Relaxed structures: Pnma PdGe(101) on Pnma PdSi(101)

1 cell of PdGe(101) on 1 of PdSi(101), with [010] along [010]; the film is strained by −2.6% and −3.0% in the plane and +2.7% along its normal. The learned potential PET-MAD placed the film on the substrate, for up to three pairs of terminations. DFT then relaxed up to 6 Å on each side of the interface, with the rest of the substrate held and the rest of the film rigid, and the same atoms of each slab alone.

The interface (12 Ge, 24 Pd and 12 Si atoms), relaxed in r2SCAN+rVV10:
48
Lattice="3.4112 0 0 0 8.3156 0 0 0 38.4" pbc="T T F"
Si 2.555 1.481 7.431
Pd 2.553 3.896 7.355
Pd 0.845 8.047 7.368
Si 2.555 6.274 7.969
Si 0.849 4.335 8.903
Si 0.856 0.78 9.49
Pd 2.563 2.489 9.81
Pd 0.851 6.646 9.848
Pd 2.557 0.103 11.353
Pd 0.853 4.231 11.361
Si 2.557 5.992 11.603
Si 2.558 2.482 12.187
Si 0.853 0.513 13.06
Si 0.854 5.313 13.641
Pd 0.853 2.895 13.916
Pd 2.559 7.072 13.883
Pd 0.854 0.473 15.476
Pd 2.558 4.649 15.451
Si 2.559 2.225 15.736
Si 2.559 7.021 16.311
Si 0.853 5.065 17.19
Si 0.854 1.549 17.768
Pd 2.56 3.305 17.974
Pd 0.853 7.451 17.989
Pd 2.559 0.892 19.545
Pd 0.854 4.971 19.606
Ge 2.559 6.777 19.901
Ge 2.559 3.28 20.511
Ge 0.854 1.204 21.438
Ge 0.854 6.038 22.074
Pd 0.854 3.616 22.339
Pd 2.56 7.829 22.325
Pd 0.854 1.177 23.98
Pd 2.559 5.379 23.96
Ge 2.559 2.954 24.239
Ge 2.558 7.79 24.863
Ge 0.854 5.727 25.831
Ge 0.855 2.219 26.468
Pd 2.561 4.022 26.655
Pd 0.851 8.113 26.707
Pd 2.559 1.582 28.285
Pd 0.857 5.702 28.318
Ge 2.562 7.449 28.649
Ge 2.562 3.941 29.195
Ge 0.857 1.905 30.309
Pd 2.561 0.154 30.871
Pd 0.856 4.291 30.879
Ge 0.857 6.689 31.075

The slab of Pnma PdSi(101) alone (12 Pd and 12 Si atoms), relaxed in r2SCAN+rVV10:
24
Lattice="3.4112 0 0 0 8.3156 0 0 0 24" pbc="T T F"
Pd 2.553 3.896 6.731
Pd 0.845 8.047 6.744
Si 2.555 1.481 6.807
Si 2.555 6.274 7.345
Si 0.849 4.335 8.278
Si 0.856 0.78 8.866
Pd 2.563 2.489 9.185
Pd 0.851 6.646 9.224
Pd 2.557 0.103 10.729
Pd 0.853 4.231 10.737
Si 2.557 5.992 10.979
Si 2.558 2.482 11.563
Si 0.853 0.513 12.436
Si 0.853 5.308 13.072
Pd 0.853 2.892 13.26
Pd 2.559 7.071 13.269
Pd 0.853 0.511 14.823
Pd 2.559 4.642 14.812
Si 2.559 2.214 15.159
Si 2.558 6.965 15.754
Si 0.853 5.04 16.749
Si 0.852 1.515 17.222
Pd 2.557 3.244 17.301
Pd 0.853 7.426 17.276

The strained slab of Pnma PdGe(101) alone (12 Ge and 12 Pd atoms), relaxed in r2SCAN+rVV10:
24
Lattice="3.4112 0 0 0 8.3156 0 0 0 25.6" pbc="T T F"
Ge 2.557 6.781 7.141
Pd 2.558 0.864 7.241
Pd 0.852 4.998 7.231
Ge 2.558 3.246 7.866
Ge 0.853 1.204 8.935
Ge 0.854 6.022 9.493
Pd 0.853 3.595 9.844
Pd 2.559 7.767 9.832
Pd 0.853 1.138 11.491
Pd 2.559 5.359 11.46
Ge 2.558 2.937 11.673
Ge 2.557 7.758 12.328
Ge 0.854 5.695 13.296
Ge 0.854 2.187 13.932
Pd 2.56 3.99 14.12
Pd 0.851 8.081 14.172
Pd 2.559 1.55 15.75
Pd 0.856 5.67 15.783
Ge 2.562 7.417 16.113
Ge 2.561 3.909 16.659
Ge 0.857 1.873 17.774
Pd 2.56 0.122 18.335
Pd 0.855 4.259 18.344
Ge 0.856 6.657 18.54

The interface (12 Ge, 24 Pd and 12 Si atoms), relaxed in r2SCAN+rVV10:
48
Lattice="3.4112 0 0 0 8.3156 0 0 0 38.4" pbc="T T F"
Si 2.555 1.481 7.229
Pd 2.553 3.896 7.154
Pd 0.845 8.047 7.167
Si 2.555 6.274 7.768
Si 0.849 4.335 8.701
Si 0.856 0.78 9.289
Pd 2.563 2.489 9.608
Pd 0.851 6.646 9.647
Pd 2.557 0.103 11.152
Pd 0.853 4.231 11.16
Si 2.557 5.992 11.402
Si 2.558 2.482 11.986
Si 0.853 0.513 12.859
Si 0.856 5.324 13.408
Pd 0.853 2.899 13.716
Pd 2.562 7.096 13.676
Pd 2.559 4.658 15.199
Pd 0.858 0.515 15.282
Si 2.563 2.242 15.576
Si 2.566 7.065 16.1
Si 0.855 5.086 16.849
Si 0.862 1.607 17.645
Pd 2.568 3.309 17.778
Pd 0.863 7.431 17.759
Ge 0.913 5.23 19.249
Ge 0.893 0.443 19.919
Pd 0.88 2.894 20.098
Pd 2.598 6.946 20.119
Pd 2.598 1.054 21.736
Pd 0.889 5.264 21.792
Ge 2.592 3.474 21.919
Ge 2.595 6.981 22.631
Ge 0.892 0.738 23.601
Ge 0.892 4.239 24.195
Pd 2.597 2.454 24.456
Pd 0.891 6.659 24.503
Pd 0.891 0.762 26.13
Pd 2.597 4.87 26.109
Ge 2.597 7.295 26.352
Ge 2.593 2.468 26.991
Ge 0.892 4.542 27.963
Ge 0.893 8.056 28.632
Pd 0.886 2.179 28.822
Pd 2.599 6.226 28.755
Pd 2.598 0.339 30.34
Pd 0.896 4.597 30.439
Ge 2.602 2.773 30.816
Ge 2.599 6.34 31.284

The strained slab of Pnma PdGe(101) alone (12 Ge and 12 Pd atoms), relaxed in r2SCAN+rVV10:
24
Lattice="3.4112 0 0 0 8.3156 0 0 0 25.6" pbc="T T F"
Ge 0.897 5.218 6.79
Ge 0.897 0.465 7.202
Pd 2.602 6.951 7.617
Pd 0.896 2.871 7.684
Pd 2.602 1.065 9.225
Pd 0.896 5.311 9.348
Ge 2.602 3.488 9.398
Ge 2.601 7.025 10.105
Ge 0.896 0.766 11.067
Ge 0.896 4.246 11.717
Pd 2.602 2.472 11.976
Pd 0.896 6.676 12.001
Pd 0.896 0.764 13.631
Pd 2.602 4.872 13.61
Ge 2.602 7.297 13.853
Ge 2.598 2.47 14.492
Ge 0.897 4.544 15.465
Ge 0.898 8.058 16.133
Pd 0.891 2.181 16.323
Pd 2.604 6.228 16.256
Pd 2.602 0.341 17.842
Pd 0.901 4.599 17.94
Ge 2.607 2.775 18.317
Ge 2.604 6.342 18.785
